Relaxed structures: Im-3m W(110) on Pm-3m CoAl(110)

3 cells of W(110) on 2 of CoAl(110), with [1-1-1] along [001]; the film is strained by +3.0% and +3.0% in the plane and −2.1% along its normal. The learned potential PET-MAD placed the film on the substrate, for up to three pairs of terminations. DFT then relaxed up to 6 Å on each side of the interface, with the rest of the substrate held and the rest of the film rigid, and the same atoms of each slab alone.

The strained slab of Im-3m W(110) alone (W18), relaxed in r2SCAN+rVV10:
18
Lattice="2.8165 0 0 0 7.9663 0 0 0 24" pbc="T T F"
W 0.952 0.651 6.627
W 1.891 3.306 6.627
W 0.013 5.962 6.627
W 0.012 1.979 8.718
W 0.951 4.634 8.718
W 1.89 7.29 8.718
W 0.951 0.651 10.918
W 1.89 3.307 10.918
W 0.012 5.962 10.918
W 0.012 1.979 13.095
W 0.951 4.635 13.095
W 1.89 7.29 13.095
W 0.953 0.65 15.283
W 1.891 3.306 15.283
W 0.014 5.961 15.283
W 0.013 1.975 17.377
W 0.951 4.63 17.377
W 1.89 7.286 17.377
